Relaxed point defects in Al2MgSiN4 (Pmn21)

Each is one defect in a periodic cell, named by the atoms that it adds and removes. Nearby atoms may have rearranged, and its site needn't be the most stable one. Unless it was free, the lattice is the bulk crystal's, which may come from another functional.

N in place of one Si atom (Al16Mg8N33Si7, charge -7), loosely relaxed in r2SCAN:
64
Lattice="6.325 5.3306 -4.9825 6.325 -5.3306 -4.9825 -6.325 5.3306 -4.9825" pbc="T T T"
N 6.532 4.19 -12.89
Al 4.863 4.639 -12.629
Al 8.002 3.428 -12.46
N 4.958 6.411 -12.016
N 6.308 1.091 -10.699
N 9.39 0.777 -10.572
N 8.176 3.473 -10.573
N 1.729 3.572 -10.557
N 4.53 3.622 -10.61
N 1.783 8.847 -10.594
N 3.188 0.729 -10.403
Mg 6.386 4.43 -10.332
N 3.005 6.081 -10.254
Al 7.935 1.732 -9.996
Al 1.531 1.758 -9.967
Al 4.712 1.835 -10.044
Mg 0.005 4.415 -9.918
Si 3.135 4.378 -9.931
Al 1.521 7.104 -9.918
N 3.218 -1.124 -8.222
N 4.898 1.723 -8.152
N 1.546 1.879 -8.181
N -1.731 2.011 -8.175
N 3.213 4.242 -8.201
N -1.405 6.84 -8.181
N 9.346 -0.908 -8.137
N 7.655 1.801 -8.119
N 1.441 6.998 -8.069
N 6.305 -0.776 -7.92
N 6.316 4.465 -7.927
N 0.067 4.533 -7.823
Mg 3.06 0.833 -7.578
Mg 3.206 6.154 -7.62
Si 6.284 0.926 -7.503
Al 4.769 3.504 -7.518
Al 7.861 3.584 -7.493
Al -1.591 3.656 -7.495
Mg -3.129 6.246 -7.473
Si -0.006 6.263 -7.474
Al 4.77 -1.819 -7.437
Al 7.908 -1.742 -7.433
Mg 9.328 0.996 -7.374
Al 1.65 3.48 -7.425
N 6.381 -4.257 -5.912
N 6.327 1.025 -5.759
N 4.574 3.382 -5.694
N 4.604 -1.796 -5.559
N -1.731 3.575 -5.624
N 1.857 3.552 -5.552
N 3.185 0.703 -5.476
Al -1.522 1.667 -5.234
Mg 0.071 4.423 -5.071
Si 3.197 -0.978 -4.965
Al 4.735 1.702 -4.99
Si -3.134 4.354 -4.978
Al 4.769 -3.856 -4.95
Al 1.695 1.804 -4.93
Si 3.474 4.536 -4.857
Mg 6.247 4.523 -4.929
N 0.118 0.963 -4.823
N 3.096 -0.987 -3.22
N -1.475 1.832 -3.126
N 1.575 1.871 -3.023
Si 0.04 0.955 -2.894

N in place of one Si atom (Al16Mg8N33Si7, charge +2, atomic moments summing to 0.7 μB), loosely relaxed in r2SCAN:
64
Lattice="6.325 5.3306 -4.9825 6.325 -5.3306 -4.9825 -6.325 5.3306 -4.9825" pbc="T T T"
N 6.225 4.761 -12.794
Al 4.67 3.565 -12.45
Al 7.892 3.63 -12.41
N 6.325 1.09 -10.696
N 1.731 3.585 -10.738
N 4.548 3.54 -10.586
N 8.068 3.551 -10.552
N 1.729 8.883 -10.559
N 3.183 0.735 -10.45
N 9.506 0.752 -10.407
N 3.132 6.062 -10.294
Al 1.701 1.86 -10.064
Si 3.108 4.329 -10.063
Al 4.733 1.756 -9.972
Al 7.919 1.765 -9.957
Mg 6.302 4.418 -9.99
Al 1.543 7.121 -9.946
N 2.174 2.446 -8.287
N 3.021 3.903 -8.308
N 9.463 -1.06 -8.222
N 3.137 -1.046 -8.198
N 4.984 1.76 -8.106
N 7.753 1.753 -8.07
N -1.428 7.161 -8.094
N 1.354 7.182 -8.065
N -1.246 1.636 -7.965
N 6.277 -0.774 -7.891
N -0.081 4.623 -7.904
N 6.288 4.554 -7.888
Al 7.85 -1.787 -7.594
Al 4.726 -1.788 -7.46
Mg 9.455 0.832 -7.469
Mg 3.253 0.887 -7.511
Si 6.343 0.93 -7.453
Al 4.767 3.48 -7.47
Al 7.883 3.532 -7.463
Mg 3.118 6.24 -7.538
Al -1.569 3.539 -7.424
Si -0.045 6.339 -7.449
N -0.313 0.77 -7.306
Al 1.387 3.715 -7.313
N -0.081 1.016 -5.912
N 6.397 -4.228 -5.695
N 6.312 1.079 -5.709
N 4.567 -1.84 -5.56
N -1.781 3.519 -5.567
N 4.534 3.545 -5.608
N 1.685 3.576 -5.519
N 3.158 0.728 -5.408
Mg 6.321 -0.873 -5.069
Al 1.584 1.738 -5.071
Al 4.792 -3.615 -4.979
Si 3.167 -0.993 -4.957
Al -1.637 1.761 -4.973
Al 4.726 1.768 -4.99
Si -3.189 4.382 -4.975
Si 3.15 4.382 -4.968
Mg -0.082 4.513 -4.962
Mg 6.308 4.503 -5.031
N 3.177 -1.16 -3.214
N 1.363 1.737 -3.198
N -1.415 1.747 -3.099
Mg 3.15 0.829 -2.602
Si 0.002 0.935 -2.475

N in place of one Si atom (Al16Mg8N33Si7, charge -2, atomic moments summing to 0.7 μB), relaxed in r2SCAN:
64
Lattice="6.325 5.3306 -4.9825 6.325 -5.3306 -4.9825 -6.325 5.3306 -4.9825" pbc="T T T"
N 6.324 4.315 -12.781
Al 4.751 3.489 -12.489
Al 7.898 3.489 -12.489
Mg 3.316 6.201 -12.549
N 6.325 1.075 -10.694
N 4.508 3.488 -10.595
N 8.141 3.488 -10.596
N 1.736 3.597 -10.575
N 1.757 8.859 -10.568
Mg 6.325 4.503 -10.482
N 3.152 0.749 -10.357
N 9.499 0.75 -10.357
N 3.185 6.08 -10.414
Al 1.513 1.762 -10.15
Si 3.164 4.364 -9.956
Al 1.601 7.078 -9.987
Al 4.728 1.761 -9.947
Al 7.921 1.761 -9.947
Mg 0 9.843 -9.882
N -1.242 1.872 -8.255
N 1.243 1.872 -8.255
N 3.148 -1.073 -8.213
N 9.501 -1.073 -8.213
N 3.164 4.219 -8.203
N 4.892 1.738 -8.065
N 7.757 1.738 -8.066
N -1.434 7.027 -8.104
N 1.434 7.028 -8.105
N 6.324 -0.767 -7.919
N 6.324 4.464 -7.913
N -0.001 4.599 -7.89
Mg 3.009 0.871 -7.566
Al 4.73 -1.734 -7.459
Al 7.919 -1.733 -7.459
Si 6.325 0.934 -7.465
N 0.001 1.87 -7.55
Al 4.785 3.542 -7.48
Al 7.864 3.542 -7.48
Al -1.541 3.57 -7.475
Al 1.539 3.57 -7.475
Mg -3.149 6.143 -7.481
Mg 3.148 6.143 -7.48
Si 0 6.288 -7.47
N 6.325 -4.317 -5.885
N 6.325 1.07 -5.723
N 4.589 -1.734 -5.592
N -1.77 3.531 -5.602
N 1.77 3.531 -5.602
N 4.568 3.528 -5.585
N 3.141 0.749 -5.43
Al 4.813 -3.568 -5.167
Si 3.16 -0.967 -4.974
Mg 6.325 -0.85 -5.002
Al 4.725 1.747 -5.004
Si -3.179 4.361 -4.967
Mg 0 4.431 -5.046
Si 3.179 4.362 -4.967
N 0 1.013 -4.867
Al -1.614 1.774 -4.88
Al 1.613 1.774 -4.88
N 3.16 -1.112 -3.221
N -1.532 1.835 -2.981
N 1.531 1.835 -2.981
Si 0 0.914 -2.838

N in place of one Si atom (Al16Mg8N33Si7, charge -4, atomic moments summing to 0.7 μB), loosely relaxed in r2SCAN:
64
Lattice="6.325 5.3306 -4.9825 6.325 -5.3306 -4.9825 -6.325 5.3306 -4.9825" pbc="T T T"
N 6.334 4.243 -12.831
Al 4.739 3.486 -12.517
Al 7.921 3.484 -12.502
Mg 3.208 6.146 -12.479
N 6.326 1.099 -10.685
Mg 6.317 4.582 -10.684
N 4.509 3.517 -10.616
N 8.137 3.514 -10.6
N 1.741 3.604 -10.565
N 1.78 8.864 -10.553
N 9.457 0.727 -10.467
N 3.175 0.759 -10.386
N 3.111 6.081 -10.342
Al 1.541 1.779 -9.953
Al 7.934 1.777 -9.966
Al 1.587 7.09 -9.957
Al 4.72 1.783 -9.948
Mg -0.008 4.433 -9.944
Si 3.159 4.378 -9.933
Mg 0.019 9.888 -9.896
N -1.536 1.978 -8.377
N 3.156 -1.068 -8.201
N 9.492 -1.071 -8.235
N 1.536 1.862 -8.16
N 3.22 4.26 -8.195
N 4.935 1.757 -8.068
N 7.759 1.752 -8.071
N -1.428 7.009 -8.095
N 1.425 7.026 -8.089
N 6.345 -0.755 -7.917
N 6.344 4.484 -7.842
N 0.023 4.562 -7.842
Mg 3.184 6.172 -7.59
Al 4.748 -1.749 -7.497
Mg 3.082 0.874 -7.537
Si 6.339 0.94 -7.462
Al 1.608 3.49 -7.495
Al 4.802 3.561 -7.474
Al 7.884 3.561 -7.47
Mg -3.159 6.155 -7.461
Si 0.007 6.265 -7.451
Al 7.922 -1.753 -7.439
Al -1.541 3.537 -7.43
N -1.258 1.481 -7.094
N 6.358 -4.256 -5.851
N 6.33 1.059 -5.714
N 4.577 -1.733 -5.627
N 1.771 3.532 -5.594
N 4.573 3.526 -5.573
N -1.746 3.642 -5.548
N 3.187 0.749 -5.414
Al 4.769 -3.586 -5.208
Al -1.544 1.769 -5.153
Si 3.171 -0.959 -4.963
Al 4.742 1.747 -4.989
Si 3.166 4.372 -4.995
Mg 0.031 4.462 -5.045
Al 1.647 1.771 -4.914
Si -3.16 4.402 -4.95
N 0.055 0.976 -4.834
N 3.154 -1.071 -3.21
N -1.488 1.848 -3.053
N 1.558 1.853 -3.014
Si 0.025 0.936 -2.88

N in place of one Si atom (Al16Mg8N33Si7, charge -6, atomic moments summing to 0.4 μB), loosely relaxed in r2SCAN:
64
Lattice="6.325 5.3306 -4.9825 6.325 -5.3306 -4.9825 -6.325 5.3306 -4.9825" pbc="T T T"
N 6.471 4.147 -13.052
Al 7.947 3.466 -12.486
Al 4.879 4.516 -12.438
N 4.971 6.359 -12.017
N 6.309 1.084 -10.696
N 8.152 3.494 -10.592
N 1.751 3.578 -10.565
N 4.555 3.647 -10.614
N 1.791 8.853 -10.601
N 9.409 0.759 -10.543
N 3.192 0.733 -10.404
N 3.005 6.084 -10.267
Mg 6.393 4.391 -10.068
Al 7.931 1.741 -10.012
Al 1.541 1.761 -9.961
Al 4.712 1.83 -10.048
Mg 0.01 4.437 -9.946
Si 3.135 4.396 -9.921
Al 1.525 7.118 -9.911
N 3.208 -1.114 -8.223
N 9.429 -0.94 -8.191
N 1.554 1.874 -8.174
N -1.668 1.957 -8.185
N 3.214 4.251 -8.194
N -1.414 6.846 -8.154
N 4.905 1.745 -8.149
N 7.671 1.798 -8.129
N 1.441 7.004 -8.056
N 6.326 -0.764 -7.915
N 6.323 4.467 -7.885
N 0.063 4.531 -7.842
Mg 3.077 0.841 -7.58
Mg 3.203 6.172 -7.615
Al 4.768 -1.806 -7.452
Si 6.293 0.942 -7.5
Al 1.63 3.485 -7.457
Al 4.76 3.512 -7.493
Al -1.581 3.623 -7.512
Al 7.881 3.568 -7.481
Mg -3.132 6.218 -7.475
Si -0.007 6.26 -7.474
Al 7.948 -1.735 -7.443
Mg 9.357 0.978 -7.422
N 6.381 -4.232 -5.914
N 6.319 1.059 -5.755
N 4.545 3.437 -5.656
N 4.597 -1.805 -5.563
N -1.734 3.562 -5.634
N 1.829 3.557 -5.561
N 3.191 0.718 -5.471
Al -1.525 1.658 -5.245
Mg 0.036 4.428 -5.066
Al 4.778 -3.757 -5.001
Si 3.19 -0.968 -4.977
Al 4.738 1.731 -4.958
Si -3.133 4.355 -4.982
Mg 6.261 4.54 -5.012
Al 1.687 1.785 -4.932
Si 3.297 4.455 -4.941
N 0.112 0.961 -4.804
N 3.104 -1.014 -3.234
N -1.478 1.839 -3.114
N 1.585 1.878 -3.027
Si 0.041 0.981 -2.873

Mg in place of one N atom (Al16Mg9N31Si8, charge +1), loosely relaxed in r2SCAN:
64
Lattice="6.325 5.3306 -4.9825 6.325 -5.3306 -4.9825 -6.325 5.3306 -4.9825" pbc="T T T"
N 6.318 4.653 -12.856
Al 4.742 3.62 -12.472
Al 7.91 3.604 -12.507
N 6.321 1.16 -10.668
N 1.79 3.594 -10.557
N 8.019 3.571 -10.578
Mg 6.43 5.058 -10.638
N 9.527 0.715 -10.541
N 4.659 3.599 -10.541
N 1.77 8.883 -10.54
N 3.086 0.753 -10.413
N 3.179 6.117 -10.352
Al 4.592 1.705 -10.058
Al 8.062 1.695 -10.099
Al 1.527 1.813 -9.997
Al 1.6 7.114 -9.955
Si 3.191 4.405 -9.931
Mg 6.331 3.097 -9.263
N -1.561 1.939 -8.347
N 3.172 -1.019 -8.221
N 9.485 -0.989 -8.204
N 7.71 1.872 -8.17
N 3.153 4.25 -8.193
N 1.286 1.842 -8.094
N 4.94 1.866 -8.149
N -1.399 7.168 -8.054
N 1.405 7.154 -8.075
N 6.343 -0.707 -7.917
N -0.009 4.641 -7.899
N 6.326 4.549 -7.837
Mg 3.203 6.224 -7.679
Si -0.256 1.13 -7.591
Al 4.766 -1.725 -7.538
Al 7.92 -1.706 -7.452
Mg 3.098 0.936 -7.517
Mg 9.501 0.943 -7.507
Si 6.33 0.981 -7.476
Al -1.593 3.632 -7.542
Al 1.54 3.595 -7.467
Si 0.002 6.338 -7.456
Al 4.686 3.619 -7.367
Al 7.972 3.631 -7.398
N 6.309 -4.221 -5.782
N 4.523 -1.721 -5.682
N 6.35 1.121 -5.74
N 1.753 3.547 -5.581
N -1.745 3.595 -5.644
N 4.571 3.552 -5.528
N 3.224 0.8 -5.412
Al 4.708 -3.511 -5.182
Mg 6.311 -0.839 -5.052
Al -1.476 1.79 -5.128
Si 3.146 -0.902 -4.996
Al 4.766 1.785 -4.963
Si -3.156 4.383 -4.972
Si 3.157 4.384 -4.972
Mg 0.013 4.493 -5.044
Mg 6.328 4.525 -5.046
Al 1.61 1.758 -4.877
N 3.145 -1.002 -3.248
N -1.358 1.831 -3.186
N 1.479 1.861 -2.998
Mg 3.172 0.905 -2.559
Si 0.039 0.986 -2.563

Mg in place of one N atom (Al16Mg9N31Si8, charge +3), loosely relaxed in r2SCAN:
64
Lattice="6.325 5.3306 -4.9825 6.325 -5.3306 -4.9825 -6.325 5.3306 -4.9825" pbc="T T T"
N 6.322 4.641 -12.978
Al 4.711 3.579 -12.538
Al 7.935 3.579 -12.539
Mg 6.324 5.111 -10.94
N 6.323 1.142 -10.694
N 1.819 3.633 -10.598
N 4.685 3.634 -10.589
N 7.961 3.634 -10.589
N 3.156 0.747 -10.465
N 9.491 0.748 -10.467
N 1.823 8.857 -10.513
N 3.229 6.14 -10.359
Al 4.657 1.726 -10.081
Al 7.989 1.726 -10.081
Al 1.713 1.871 -10.072
Si 3.221 4.432 -9.947
Al 1.61 7.095 -9.949
Mg 6.324 3.294 -9.244
Si -0.002 1.003 -8.4
N 3.187 -1.008 -8.207
N 9.46 -1.007 -8.207
N -1.445 1.844 -8.185
N 1.441 1.844 -8.183
N 4.947 1.895 -8.167
N 7.7 1.894 -8.168
N 3.154 4.267 -8.209
N -1.408 7.138 -8.076
N 1.405 7.139 -8.078
N 6.324 -0.695 -7.899
N -0.001 4.614 -7.906
N 6.324 4.561 -7.637
Mg 3.156 6.2 -7.585
Al 4.757 -1.691 -7.471
Al 7.89 -1.691 -7.471
Mg 3.158 0.928 -7.51
Mg 9.49 0.928 -7.509
Si 6.324 1.006 -7.484
Al -1.547 3.594 -7.485
Al 1.544 3.594 -7.485
Si -0.001 6.315 -7.469
Al 4.636 3.592 -7.356
Al 8.012 3.592 -7.357
N 6.324 1.145 -5.74
N 4.504 -1.697 -5.616
N -1.716 3.565 -5.589
N 1.715 3.564 -5.588
N 6.324 -4.225 -5.482
N 4.5 3.526 -5.53
N 3.094 0.809 -5.377
Mg 6.324 4.34 -5.232
Al 4.609 -3.459 -5.091
Si 3.1 -0.899 -4.966
Mg 6.324 -0.823 -5.045
Al 4.713 1.764 -4.966
Si -3.122 4.389 -4.962
Si 3.12 4.39 -4.962
Mg -0.001 4.523 -5.029
Al -1.546 1.835 -4.885
Al 1.545 1.834 -4.885
N 3.169 -1.063 -3.228
N -1.389 1.818 -2.978
N 1.388 1.818 -2.978
Mg 3.166 0.869 -2.601
Si -0.001 0.966 -2.388

Mg in place of one N atom (Al16Mg9N31Si8, charge +5), loosely relaxed in r2SCAN:
64
Lattice="6.325 5.3306 -4.9825 6.325 -5.3306 -4.9825 -6.325 5.3306 -4.9825" pbc="T T T"
N 6.335 4.487 -12.86
Al 4.72 3.477 -12.417
Al 7.942 3.514 -12.436
Al 1.795 1.664 -10.896
N 6.337 1.018 -10.724
N 4.548 3.522 -10.552
N 8.114 3.515 -10.577
N 1.791 8.887 -10.559
N 3.253 0.7 -10.478
N 1.706 3.506 -10.542
N 9.436 0.694 -10.443
N 3.178 6.061 -10.343
Al 4.754 1.743 -9.983
Al 7.905 1.747 -9.993
Al 1.613 7.136 -9.953
Si 3.151 4.34 -9.927
Mg 6.35 4.337 -9.909
Mg 0.345 2.714 -9.122
N 3.175 -1.071 -8.192
N 3.122 4.198 -8.168
N 9.524 -1.035 -8.141
N -1.235 1.772 -8.108
N 4.919 1.802 -8.113
N 7.741 1.793 -8.126
N -1.359 7.099 -8.109
N 1.434 7.076 -8.079
N 0.031 4.494 -7.964
N 6.308 -0.716 -7.784
N 6.321 4.556 -7.838
Mg 3.218 6.238 -7.604
Al 4.754 -1.783 -7.455
Al 7.899 -1.667 -7.517
Mg 9.436 0.904 -7.473
Si 6.338 1.042 -7.488
Si 0.019 6.292 -7.482
Mg 3.351 0.775 -7.417
Al 4.746 3.542 -7.438
Al 7.909 3.535 -7.445
Al -1.575 3.558 -7.384
Si -0.323 0.645 -7.222
Al 1.65 4.108 -7.128
N 6.342 1.261 -5.763
N 6.354 -4.231 -5.643
N 4.628 -1.84 -5.553
N 0.029 1.012 -5.633
N 4.548 3.572 -5.566
N -1.729 3.503 -5.545
Mg 6.28 -0.627 -5.381
N 1.722 3.524 -5.415
N 3.185 0.729 -5.324
Al 4.627 -3.661 -5.092
Al 4.762 1.828 -4.983
Si -3.142 4.355 -4.965
Mg 6.355 4.436 -5.027
Si 3.184 -1.034 -4.948
Al 1.624 1.723 -4.888
Al -1.599 1.76 -4.924
Si 3.193 4.368 -4.888
Mg -0.068 4.483 -4.887
N 3.198 -1.203 -3.218
N -1.356 1.789 -3.072
N 1.481 1.748 -2.903
Mg 3.331 0.717 -2.748
Si -0.039 0.9 -2.45

Mg in place of one N atom (Al16Mg9N31Si8, charge -1), loosely relaxed in r2SCAN:
64
Lattice="6.325 5.3306 -4.9825 6.325 -5.3306 -4.9825 -6.325 5.3306 -4.9825" pbc="T T T"
N 6.326 4.551 -12.881
Al 4.794 3.505 -12.472
Al 7.926 3.681 -12.41
N 1.96 3.386 -10.815
N 6.371 1.228 -10.559
N 4.614 3.562 -10.591
N 8.076 3.606 -10.526
N 1.735 8.898 -10.547
N 3.175 0.749 -10.36
N 9.483 0.793 -10.391
N 3.111 6.045 -10.375
Al 4.733 1.806 -9.952
Si 3.158 4.323 -9.978
Mg 6.322 4.47 -9.981
Al 1.582 1.787 -9.93
Al 7.967 1.829 -9.897
Al 1.567 7.095 -9.909
Mg -0.996 4.975 -8.694
N 9.543 -1.151 -8.291
N 3.126 4.185 -8.252
N 3.157 -0.951 -8.138
N -1.517 1.603 -8.055
N 1.344 1.773 -8.069
N 4.926 1.798 -8.084
N -1.313 7.012 -8.101
N 7.767 1.805 -8.034
N 1.525 7.314 -8.043
N 6.357 -0.766 -7.852
N 6.332 4.564 -7.877
Al 7.969 -1.859 -7.659
Al 1.134 3.797 -7.712
Al 4.705 -1.768 -7.524
Mg 9.432 0.734 -7.492
Si -0.035 0.924 -7.465
Mg 3.133 0.992 -7.513
Si 6.328 0.996 -7.481
Al 4.723 3.573 -7.511
Mg 3.105 6.12 -7.518
Al 7.929 3.584 -7.442
Si 0.305 6.323 -7.296
Al -1.567 3.268 -7.208
N 6.326 -4.219 -5.712
N -0.056 1.064 -5.712
N 6.3 1.116 -5.737
N 4.555 -1.73 -5.614
Mg 6.576 -0.989 -5.601
N 1.716 3.587 -5.631
N 4.559 3.596 -5.642
N 3.169 0.803 -5.391
N -1.859 3.441 -5.373
Mg -0.056 4.504 -5.178
Al 1.546 1.806 -5.068
Al 4.739 -3.522 -4.951
Si 3.14 -0.918 -4.986
Al 4.731 1.862 -5.032
Si 3.131 4.395 -5.04
Mg 6.308 4.499 -5.029
Al -1.642 1.675 -4.894
Si -3.207 4.388 -4.891
N 3.248 -1.066 -3.208
N 1.371 1.718 -3.182
N -1.442 1.743 -3.04
Si -0.012 0.943 -2.469
Mg 3.142 0.901 -2.474

Mg in place of one N atom (Al16Mg9N31Si8, charge -3), loosely relaxed in r2SCAN:
64
Lattice="6.325 5.3306 -4.9825 6.325 -5.3306 -4.9825 -6.325 5.3306 -4.9825" pbc="T T T"
N 6.328 4.582 -12.866
Al 4.735 3.564 -12.506
Al 7.889 3.606 -12.414
Mg 3.147 6.256 -12.398
N 1.955 3.378 -10.834
N 4.639 3.524 -10.608
N 6.413 1.09 -10.494
N 8.06 3.563 -10.529
N 1.734 8.87 -10.548
N 9.497 0.834 -10.375
N 3.183 0.723 -10.337
N 3.103 6.041 -10.343
Al 4.788 1.751 -9.984
Si 3.179 4.294 -10.011
Mg 6.326 4.459 -10.01
Al 1.599 1.771 -9.949
Al 7.959 1.798 -9.879
Al 1.5 7.056 -9.852
Mg -1.125 5.46 -8.79
N -1.82 7.317 -8.355
N 3.18 4.116 -8.303
N 3.146 -1.044 -8.168
N 9.552 -0.884 -8.179
N 1.402 1.739 -8.09
N 4.928 1.783 -8.083
N -1.454 1.709 -8.044
N 7.745 1.819 -8.001
N 1.452 7.24 -8.008
N 6.353 4.558 -7.904
N 6.337 -0.784 -7.824
Al 8.012 -1.822 -7.733
Al 1.239 3.742 -7.725
Mg 3.146 0.902 -7.597
Al 4.754 3.58 -7.556
Al 4.705 -1.81 -7.518
Si -0.008 0.964 -7.455
Si 6.317 0.971 -7.455
Al 7.947 3.594 -7.451
Mg 3.06 6.049 -7.516
Mg -3.211 6.254 -7.412
Al -1.322 3.48 -7.315
Si 0.463 5.897 -7.209
N 6.322 -4.233 -5.702
N -0.034 1.058 -5.696
N 6.211 1.122 -5.707
N 4.568 3.74 -5.714
N 4.535 -1.775 -5.643
Mg 6.534 -1.053 -5.49
N 3.13 0.725 -5.524
N -1.825 3.45 -5.447
N 1.847 3.481 -5.273
Al 4.543 2.002 -5.168
Mg 0.034 4.385 -5.124
Si 3.136 -0.955 -5.015
Al 1.585 1.719 -4.988
Mg 6.326 4.489 -4.998
Al 4.741 -3.52 -4.933
Al -1.639 1.693 -4.925
Si -3.185 4.341 -4.917
Si 3.18 4.468 -4.929
N 3.234 -1.038 -3.244
N -1.455 1.71 -3.057
N 1.355 1.692 -3.122
Si -0.025 0.927 -2.462

Mg in place of one N atom (Al16Mg9N31Si8, charge +2, atomic moments summing to 0.4 μB), relaxed in r2SCAN:
64
Lattice="6.325 5.3306 -4.9825 6.325 -5.3306 -4.9825 -6.325 5.3306 -4.9825" pbc="T T T"
N 6.318 4.665 -12.824
Al 4.734 3.61 -12.471
Al 7.916 3.604 -12.49
N 6.321 1.161 -10.672
N 1.791 3.582 -10.58
N 8.008 3.582 -10.565
Mg 6.388 5.016 -10.579
N 9.546 0.732 -10.501
N 4.658 3.601 -10.544
N 1.754 8.891 -10.542
N 3.079 0.757 -10.429
N 3.157 6.116 -10.39
Al 4.588 1.704 -10.074
Al 8.06 1.697 -10.101
Al 1.544 1.815 -10.002
Al 1.583 7.119 -9.958
Si 3.184 4.405 -9.945
Mg 6.326 3.06 -9.256
N 3.171 -1.023 -8.22
N 9.483 -1.006 -8.209
N -1.501 1.905 -8.234
N 4.94 1.867 -8.157
N 7.704 1.871 -8.171
N 3.154 4.274 -8.206
N 1.341 1.851 -8.097
N -1.401 7.167 -8.061
N 1.407 7.16 -8.073
N 6.334 -0.713 -7.917
N -0.006 4.64 -7.904
N 6.327 4.57 -7.89
Si -0.139 1.107 -7.589
Mg 3.199 6.23 -7.64
Al 4.763 -1.73 -7.528
Al 7.908 -1.716 -7.474
Mg 3.136 0.928 -7.531
Mg 9.473 0.931 -7.531
Si 6.326 0.975 -7.476
Al -1.585 3.645 -7.53
Al 1.552 3.619 -7.483
Si 0.002 6.338 -7.46
Al 4.682 3.626 -7.387
Al 7.973 3.632 -7.404
N 6.311 -4.218 -5.767
N 4.526 -1.747 -5.661
N 6.34 1.117 -5.742
N -1.758 3.611 -5.641
N 1.757 3.567 -5.598
N 4.578 3.558 -5.544
N 3.22 0.791 -5.424
Al 4.724 -3.513 -5.104
Mg 6.317 -0.839 -5.06
Al -1.604 1.836 -5.085
Si 3.147 -0.913 -4.992
Al 4.768 1.788 -4.969
Si -3.173 4.394 -4.973
Si 3.169 4.388 -4.973
Mg 0.008 4.501 -5.043
Mg 6.325 4.521 -5.034
Al 1.674 1.801 -4.933
N 3.154 -1.013 -3.249
N -1.358 1.82 -3.198
N 1.439 1.843 -3.069
Mg 3.158 0.904 -2.579
Si 0.025 0.982 -2.538

Mg in place of one N atom (Al16Mg9N31Si8, charge +4, atomic moments summing to 0.4 μB), loosely relaxed in r2SCAN:
64
Lattice="6.325 5.3306 -4.9825 6.325 -5.3306 -4.9825 -6.325 5.3306 -4.9825" pbc="T T T"
N 6.323 4.638 -12.973
Al 4.707 3.573 -12.543
Al 7.94 3.573 -12.543
Mg 6.324 5.056 -10.944
N 6.324 1.144 -10.694
N 1.817 3.628 -10.598
N 4.692 3.648 -10.588
N 7.954 3.649 -10.588
N 3.154 0.756 -10.458
N 9.495 0.757 -10.459
N 1.821 8.857 -10.515
N 3.205 6.131 -10.376
Al 4.66 1.729 -10.081
Al 7.987 1.728 -10.082
Al 1.712 1.874 -10.061
Si 3.218 4.424 -9.946
Al 1.584 7.095 -9.949
Mg 6.323 3.267 -9.231
Si -0.001 0.992 -8.408
N 3.192 -1.017 -8.213
N 9.455 -1.017 -8.213
N -1.439 1.833 -8.169
N 1.436 1.834 -8.168
N 4.948 1.893 -8.17
N 7.699 1.894 -8.171
N 3.152 4.268 -8.212
N -1.41 7.133 -8.077
N 1.407 7.134 -8.077
N 6.323 -0.698 -7.903
N -0.002 4.611 -7.906
N 6.324 4.562 -7.655
Mg 3.144 6.187 -7.557
Al 4.763 -1.683 -7.464
Al 7.884 -1.682 -7.464
Mg 3.168 0.923 -7.526
Mg 9.479 0.923 -7.526
Si 6.324 1.003 -7.488
Al -1.545 3.594 -7.497
Al 1.542 3.595 -7.496
Si -0.001 6.312 -7.467
Al 4.633 3.59 -7.361
Al 8.015 3.59 -7.361
N 6.324 1.138 -5.747
N 4.505 -1.702 -5.615
N -1.721 3.575 -5.599
N 1.72 3.575 -5.598
N 6.324 -4.222 -5.494
N 4.502 3.526 -5.532
N 3.118 0.801 -5.393
Mg 6.324 4.34 -5.237
Al 4.611 -3.456 -5.079
Si 3.104 -0.907 -4.964
Mg 6.324 -0.823 -5.042
Al 4.739 1.765 -4.966
Si -3.134 4.405 -4.963
Si 3.132 4.406 -4.963
Mg -0.001 4.526 -5.029
Al -1.737 1.908 -4.835
Al 1.734 1.908 -4.834
N 3.171 -1.063 -3.23
N -1.388 1.812 -3.003
N 1.387 1.813 -3.003
Mg 3.178 0.855 -2.573
Si -0.001 0.957 -2.394

Mg in place of one N atom (Al16Mg9N31Si8, charge -2, atomic moments summing to 0.4 μB), loosely relaxed in r2SCAN:
64
Lattice="6.325 5.3306 -4.9825 6.325 -5.3306 -4.9825 -6.325 5.3306 -4.9825" pbc="T T T"
N 6.324 4.577 -12.871
Al 4.723 3.563 -12.509
Al 7.885 3.593 -12.43
Mg 3.138 6.233 -12.433
N 1.889 3.433 -10.728
N 6.385 1.048 -10.609
N 4.614 3.529 -10.614
N 1.742 8.877 -10.568
N 8.049 3.545 -10.547
N 9.495 0.815 -10.385
N 3.11 6.044 -10.357
N 3.167 0.735 -10.338
Al 4.786 1.746 -10.019
Si 3.185 4.312 -9.98
Mg 6.318 4.457 -10.023
Al 1.592 1.777 -9.923
Al 7.929 1.768 -9.933
Al 1.52 7.084 -9.885
Mg -1.29 5.42 -8.732
N 3.202 4.13 -8.273
N -1.809 7.288 -8.308
N 3.142 -1.036 -8.167
N 9.494 -0.936 -8.207
N -1.449 1.694 -8.053
N 1.401 1.765 -8.067
N 4.94 1.788 -8.114
N 7.739 1.815 -8.047
N 1.481 7.229 -8.043
N 6.363 4.58 -7.915
N 6.335 -0.774 -7.829
Al 7.972 -1.796 -7.609
Mg 3.162 0.905 -7.59
Al 4.703 -1.799 -7.511
Si 6.321 0.984 -7.472
Al 4.784 3.579 -7.548
Al 7.945 3.59 -7.47
Mg 3.1 6.075 -7.52
Si -0.006 0.953 -7.45
Al 1.434 3.661 -7.43
Al -1.317 3.427 -7.287
Si 0.525 5.849 -7.335
N 6.329 -4.225 -5.702
N -0.028 1.063 -5.694
N 6.233 1.138 -5.726
N 4.593 3.723 -5.697
N 4.544 -1.77 -5.62
N 3.147 0.72 -5.504
N 1.87 3.466 -5.472
Mg 6.489 -0.961 -5.442
N -1.82 3.459 -5.441
Al 4.586 1.991 -5.138
Mg 0.032 4.388 -5.095
Si 3.114 -0.971 -5.021
Al 1.597 1.723 -4.989
Si 3.18 4.446 -4.959
Mg 6.342 4.496 -5.006
Al 4.735 -3.534 -4.944
Al -1.637 1.698 -4.922
Si -3.187 4.35 -4.921
N 3.218 -1.022 -3.242
N -1.452 1.727 -3.054
N 1.341 1.76 -3.129
Si -0.024 0.947 -2.464
Mg 3.047 0.944 -2.416
